Relaxed structures from a DFT study of B on C's site at the threading edge (a-type) dislocation in SiC (P63mc)

They can include metastable forms and reference structures, such as a clean host or a free molecule. Learned potentials proposed many of the starting structures, and made any amorphous part.

The defect in the perfect supercell (BC239Si240, charge +1), relaxed in r2SCAN with forces of up to 0.14 eV/Å left:
480
Lattice="15.3883 -15.992 0 15.3883 15.992 0 0 0 10.0766" pbc="T T T"
Si 7.695 -7.996 0
Si 6.16 -5.33 0
Si 9.237 -5.331 -0.001
Si 21.54 -5.331 -0.001
Si 24.617 -5.33 0
Si 4.625 -2.664 0
Si 7.702 -2.665 0
Si 10.777 -2.665 0
Si 13.851 -2.665 -0.001
Si 16.926 -2.665 -0.001
Si 20 -2.665 0
Si 23.075 -2.665 0
Si 26.153 -2.664 0
Si 6.168 0 0
Si 9.241 0.001 0
Si 12.315 0.001 0
Si 15.388 0.001 0
Si 18.462 0.001 0
Si 21.535 0.001 0
Si 24.609 0.001 0
Si 4.623 2.664 -0.001
Si 7.7 2.666 0
Si 10.776 2.667 0
Si 13.851 2.668 0
Si 16.925 2.668 0
Si 20 2.667 0
Si 23.075 2.666 0
Si 26.152 2.665 -0.001
Si 6.158 5.33 -0.001
Si 9.235 5.332 0
Si 12.312 5.334 0
Si 15.388 5.335 0.001
Si 18.465 5.334 0.001
Si 21.541 5.332 0
Si 24.618 5.331 -0.001
Si 7.693 7.996 0
Si 10.77 7.998 0
Si 13.849 8.001 0.001
Si 16.928 8.001 0.001
Si 20.007 7.998 0
Si 12.307 10.665 0
Si 15.389 10.669 0.003
Si 18.471 10.664 0
C 13.835 -13.333 1.882
C 16.936 -13.339 1.881
C 12.305 -10.665 1.886
C 15.387 -10.671 1.884
C 18.469 -10.668 1.885
C 7.694 -7.996 1.888
C 10.771 -7.999 1.887
C 13.849 -8.001 1.887
C 16.927 -8.002 1.887
C 20.004 -8 1.887
C 6.16 -5.331 1.889
C 9.237 -5.333 1.888
C 12.313 -5.334 1.888
C 15.388 -5.334 1.887
C 18.464 -5.334 1.888
C 21.54 -5.333 1.888
C 24.617 -5.33 1.889
C 4.63 -2.666 1.888
C 7.703 -2.666 1.889
C 10.777 -2.667 1.888
C 13.851 -2.667 1.888
C 16.925 -2.667 1.888
C 20 -2.667 1.888
C 23.074 -2.666 1.889
C 26.149 -2.664 1.889
C 3.13 -0.002 1.888
C 6.181 0 1.888
C 9.245 0.001 1.888
C 12.316 0.001 1.888
C 15.388 0 1.888
C 18.461 0 1.888
C 21.532 0 1.889
C 24.596 0.001 1.888
C 27.648 0.001 1.888
C 4.627 2.666 1.888
C 7.702 2.667 1.888
C 10.777 2.668 1.888
C 13.851 2.668 1.889
C 16.925 2.668 1.889
C 19.999 2.667 1.889
C 23.073 2.667 1.888
C 26.147 2.668 1.888
C 6.159 5.331 1.888
C 9.236 5.333 1.888
C 12.312 5.334 1.889
C 15.388 5.335 1.889
C 18.464 5.334 1.889
C 21.54 5.332 1.888
C 24.616 5.331 1.888
C 7.694 7.996 1.888
C 10.773 7.999 1.888
C 13.85 8.002 1.889
C 16.927 8.001 1.889
C 20.005 7.997 1.889
C 12.309 10.663 1.888
C 15.389 10.669 1.891
C 18.471 10.659 1.888
C 13.843 13.319 1.885
C 16.941 13.312 1.885
B 15.393 15.938 1.86
Si 13.843 -11.54 2.522
Si 16.928 -11.543 2.522
Si 9.231 -8.884 2.52
Si 12.31 -8.883 2.52
Si 15.388 -8.884 2.519
Si 18.465 -8.885 2.52
Si 21.545 -8.885 2.52
Si 7.699 -6.22 2.52
Si 10.775 -6.22 2.52
Si 13.85 -6.22 2.519
Si 16.926 -6.221 2.519
Si 20.002 -6.221 2.52
Si 23.078 -6.22 2.52
Si 6.168 -3.555 2.52
Si 9.241 -3.555 2.52
Si 12.314 -3.555 2.52
Si 15.388 -3.555 2.52
Si 18.462 -3.555 2.52
Si 21.536 -3.555 2.52
Si 24.61 -3.554 2.521
Si 1.606 -0.881 2.548
Si 4.652 -0.888 2.52
Si 7.712 -0.889 2.52
Si 10.78 -0.889 2.52
Si 13.852 -0.889 2.52
Si 16.924 -0.889 2.52
Si 19.996 -0.889 2.52
Si 23.065 -0.888 2.521
Si 26.125 -0.886 2.521
Si 3.096 1.772 2.523
Si 6.168 1.776 2.52
Si 9.241 1.777 2.52
Si 12.314 1.778 2.52
Si 15.388 1.778 2.52
Si 18.462 1.778 2.52
Si 21.535 1.777 2.52
Si 24.607 1.777 2.52
Si 27.677 1.777 2.523
Si 4.624 4.441 2.52
Si 7.699 4.443 2.52
Si 10.775 4.444 2.52
Si 13.851 4.444 2.52
Si 16.926 4.444 2.521
Si 20.001 4.444 2.52
Si 23.077 4.443 2.52
Si 26.151 4.443 2.52
Si 9.233 7.109 2.521
Si 12.311 7.111 2.521
Si 15.389 7.111 2.521
Si 18.466 7.11 2.521
Si 21.544 7.108 2.521
Si 10.765 9.775 2.522
Si 13.849 9.779 2.522
Si 16.93 9.778 2.522
Si 20.012 9.772 2.522
Si 12.294 12.441 2.524
Si 18.485 12.436 2.523
Si 15.391 12.454 2.525
Si 15.381 -14.163 2.558
Si 29.168 -0.873 2.552
C 15.387 -14.201 4.427
C 13.846 -11.551 4.41
C 16.929 -11.552 4.409
C 9.232 -8.886 4.414
C 12.31 -8.888 4.413
C 15.388 -8.89 4.412
C 18.466 -8.888 4.413
C 21.545 -8.886 4.414
C 7.697 -6.22 4.414
C 10.774 -6.222 4.414
C 13.85 -6.224 4.413
C 16.926 -6.224 4.413
C 20.003 -6.222 4.414
C 23.08 -6.22 4.414
C 6.163 -3.555 4.414
C 9.238 -3.556 4.414
C 12.314 -3.557 4.414
C 15.388 -3.558 4.414
C 18.463 -3.557 4.414
C 21.539 -3.556 4.414
C 24.615 -3.554 4.415
C 1.566 -0.893 4.438
C 4.632 -0.89 4.413
C 7.704 -0.89 4.415
C 10.778 -0.89 4.414
C 13.851 -0.89 4.414
C 16.925 -0.891 4.414
C 19.999 -0.89 4.414
C 23.072 -0.89 4.415
C 26.145 -0.889 4.413
C 29.211 -0.891 4.438
C 3.085 1.774 4.415
C 6.163 1.776 4.414
C 9.238 1.777 4.414
C 12.313 1.777 4.414
C 15.388 1.777 4.414
C 18.463 1.777 4.414
C 21.538 1.777 4.415
C 24.613 1.776 4.415
C 27.69 1.775 4.416
C 4.621 4.44 4.414
C 7.698 4.442 4.414
C 10.774 4.444 4.414
C 13.85 4.444 4.415
C 16.926 4.444 4.415
C 20.002 4.443 4.415
C 23.078 4.442 4.414
C 26.155 4.441 4.414
C 9.234 7.108 4.414
C 12.312 7.11 4.415
C 15.388 7.111 4.415
C 18.466 7.11 4.415
C 21.543 7.108 4.414
C 10.769 9.774 4.415
C 13.849 9.778 4.415
C 16.928 9.777 4.415
C 20.008 9.773 4.415
C 12.303 12.439 4.413
C 15.389 12.447 4.417
C 18.476 12.437 4.413
Si 13.835 -13.327 5.045
Si 16.94 -13.328 5.043
Si 12.303 -10.663 5.039
Si 15.387 -10.666 5.039
Si 18.473 -10.664 5.039
Si 7.693 -7.997 5.039
Si 10.769 -7.998 5.039
Si 13.848 -8 5.039
Si 16.928 -8 5.039
Si 20.007 -7.998 5.039
Si 6.16 -5.331 5.039
Si 9.236 -5.332 5.039
Si 12.312 -5.333 5.038
Si 15.388 -5.334 5.038
Si 18.465 -5.333 5.039
Si 21.541 -5.332 5.039
Si 24.618 -5.331 5.04
Si 4.627 -2.667 5.039
Si 7.702 -2.666 5.039
Si 10.777 -2.667 5.039
Si 13.851 -2.667 5.038
Si 16.926 -2.667 5.038
Si 20 -2.667 5.039
Si 23.075 -2.666 5.039
Si 26.151 -2.665 5.04
Si 3.097 -0.006 5.047
Si 6.168 -0.001 5.04
Si 9.241 -0.001 5.039
Si 12.315 -0.001 5.039
Si 15.388 -0.001 5.038
Si 18.462 -0.001 5.039
Si 21.535 0 5.039
Si 24.608 0 5.04
Si 27.679 -0.004 5.049
Si 4.626 2.663 5.039
Si 7.701 2.665 5.039
Si 10.776 2.666 5.038
Si 13.851 2.666 5.038
Si 16.925 2.666 5.039
Si 20 2.666 5.039
Si 23.074 2.665 5.039
Si 26.149 2.664 5.04
Si 6.16 5.33 5.039
Si 9.237 5.331 5.039
Si 12.313 5.332 5.039
Si 15.388 5.332 5.039
Si 18.464 5.332 5.039
Si 21.54 5.331 5.039
Si 24.615 5.33 5.039
Si 7.695 7.995 5.039
Si 10.772 7.996 5.039
Si 13.85 7.998 5.039
Si 16.927 7.998 5.039
Si 20.005 7.996 5.039
Si 12.308 10.66 5.04
Si 15.389 10.665 5.038
Si 18.47 10.66 5.039
Si 13.842 13.322 5.042
Si 16.938 13.322 5.042
Si 15.39 15.977 5.029
C 13.844 -13.325 6.922
C 16.931 -13.325 6.922
C 12.308 -10.664 6.926
C 15.388 -10.666 6.925
C 18.467 -10.664 6.926
C 7.694 -7.996 6.927
C 10.772 -7.998 6.926
C 13.85 -8 6.926
C 16.927 -8 6.926
C 20.004 -7.998 6.926
C 6.159 -5.331 6.927
C 9.236 -5.332 6.927
C 12.312 -5.333 6.926
C 15.388 -5.334 6.926
C 18.464 -5.333 6.926
C 21.541 -5.332 6.927
C 24.618 -5.33 6.927
C 4.623 -2.665 6.927
C 7.7 -2.666 6.927
C 10.776 -2.666 6.927
C 13.851 -2.667 6.926
C 16.926 -2.667 6.927
C 20.001 -2.667 6.927
C 23.077 -2.666 6.927
C 26.154 -2.665 6.928
C 0 0 6.916
C 3.093 -0.001 6.926
C 6.165 0 6.928
C 9.239 0 6.927
C 12.314 0 6.927
C 15.388 0 6.927
C 18.463 0 6.927
C 21.537 0 6.927
C 24.612 0 6.928
C 27.683 0 6.927
C 4.622 2.664 6.927
C 7.699 2.666 6.927
C 10.775 2.667 6.927
C 13.851 2.667 6.927
C 16.926 2.667 6.927
C 20.001 2.667 6.927
C 23.077 2.666 6.927
C 26.153 2.665 6.927
C 6.158 5.33 6.926
C 9.235 5.332 6.927
C 12.312 5.333 6.927
C 15.388 5.334 6.927
C 18.464 5.333 6.927
C 21.541 5.332 6.927
C 24.618 5.33 6.927
C 7.694 7.996 6.927
C 10.772 7.998 6.927
C 13.85 8 6.927
C 16.927 7.999 6.927
C 20.005 7.997 6.927
C 12.308 10.663 6.927
C 15.389 10.665 6.927
C 18.469 10.662 6.927
C 13.843 13.324 6.924
C 16.935 13.323 6.924
Si 1.552 0.886 7.541
Si 29.225 0.887 7.542
Si 15.389 14.205 7.54
Si 12.302 -12.44 7.558
Si 15.388 -12.443 7.554
Si 18.473 -12.441 7.558
Si 10.768 -9.774 7.558
Si 13.848 -9.775 7.556
Si 16.928 -9.776 7.556
Si 20.008 -9.775 7.557
Si 9.233 -7.108 7.558
Si 12.31 -7.109 7.557
Si 15.388 -7.11 7.557
Si 18.466 -7.109 7.557
Si 21.543 -7.108 7.558
Si 4.621 -4.443 7.558
Si 7.698 -4.443 7.558
Si 10.774 -4.443 7.558
Si 13.85 -4.443 7.558
Si 16.926 -4.443 7.558
Si 20.002 -4.443 7.558
Si 23.078 -4.443 7.559
Si 26.156 -4.442 7.558
Si 3.085 -1.778 7.557
Si 6.163 -1.777 7.558
Si 9.239 -1.777 7.558
Si 12.314 -1.777 7.558
Si 15.388 -1.777 7.558
Si 18.463 -1.777 7.558
Si 21.538 -1.777 7.558
Si 24.614 -1.777 7.559
Si 27.692 -1.777 7.558
Si 4.628 0.887 7.561
Si 7.703 0.889 7.558
Si 10.777 0.889 7.558
Si 13.851 0.89 7.558
Si 16.925 0.889 7.558
Si 19.999 0.889 7.558
Si 23.073 0.889 7.559
Si 26.148 0.889 7.561
Si 6.162 3.553 7.558
Si 9.238 3.555 7.558
Si 12.313 3.555 7.558
Si 15.388 3.556 7.558
Si 18.463 3.555 7.558
Si 21.538 3.555 7.558
Si 24.614 3.554 7.559
Si 7.697 6.219 7.558
Si 10.773 6.22 7.558
Si 13.85 6.221 7.558
Si 16.926 6.221 7.558
Si 20.003 6.22 7.558
Si 23.079 6.219 7.558
Si 9.232 8.885 7.558
Si 12.31 8.885 7.558
Si 15.389 8.886 7.558
Si 18.467 8.885 7.558
Si 21.545 8.884 7.558
Si 13.848 11.549 7.559
Si 16.93 11.548 7.559
C 15.387 -12.444 9.449
C 1.558 0.892 9.418
C 29.219 0.892 9.419
C 15.39 14.195 9.421
C 12.305 -12.44 9.452
C 18.469 -12.441 9.452
C 10.77 -9.774 9.452
C 13.849 -9.777 9.451
C 16.927 -9.777 9.451
C 20.006 -9.775 9.452
C 9.234 -7.108 9.452
C 12.311 -7.11 9.452
C 15.388 -7.111 9.451
C 18.465 -7.11 9.452
C 21.542 -7.109 9.452
C 4.621 -4.441 9.453
C 7.698 -4.442 9.453
C 10.775 -4.443 9.452
C 13.85 -4.443 9.452
C 16.926 -4.444 9.452
C 20.002 -4.443 9.452
C 23.079 -4.442 9.453
C 26.156 -4.441 9.453
C 3.084 -1.776 9.452
C 6.162 -1.776 9.453
C 9.238 -1.776 9.452
C 12.314 -1.776 9.452
C 15.388 -1.776 9.452
C 18.463 -1.776 9.452
C 21.538 -1.776 9.453
C 24.615 -1.776 9.453
C 27.694 -1.775 9.452
C 4.628 0.888 9.453
C 7.703 0.89 9.452
C 10.777 0.891 9.452
C 13.851 0.891 9.452
C 16.925 0.891 9.452
C 19.999 0.891 9.452
C 23.074 0.89 9.452
C 26.149 0.889 9.454
C 6.16 3.554 9.452
C 9.237 3.556 9.452
C 12.313 3.558 9.453
C 15.388 3.558 9.453
C 18.463 3.557 9.453
C 21.539 3.556 9.452
C 24.615 3.554 9.453
C 7.695 6.22 9.452
C 10.773 6.222 9.453
C 13.85 6.224 9.453
C 16.926 6.224 9.453
C 20.003 6.222 9.453
C 23.08 6.22 9.452
C 9.232 8.886 9.453
C 12.31 8.888 9.453
C 15.389 8.89 9.453
C 18.467 8.887 9.453
C 21.545 8.885 9.453
C 13.848 11.552 9.453
C 16.931 11.551 9.453
Si 15.388 -15.983 10.019
Si 13.846 -13.334 10.064
Si 16.928 -13.335 10.064
Si 12.308 -10.662 10.072
Si 15.387 -10.665 10.07
Si 18.467 -10.664 10.072
Si 10.772 -7.997 10.075
Si 13.849 -7.998 10.073
Si 16.926 -7.998 10.073
Si 20.003 -7.997 10.075
Si 12.313 -5.331 10.075
Si 15.388 -5.332 10.075
Si 18.464 -5.332 10.075
Si 3.086 0.001 10.074
Si 27.691 0.003 10.073
Si 13.848 13.336 10.073
Si 16.931 13.335 10.075
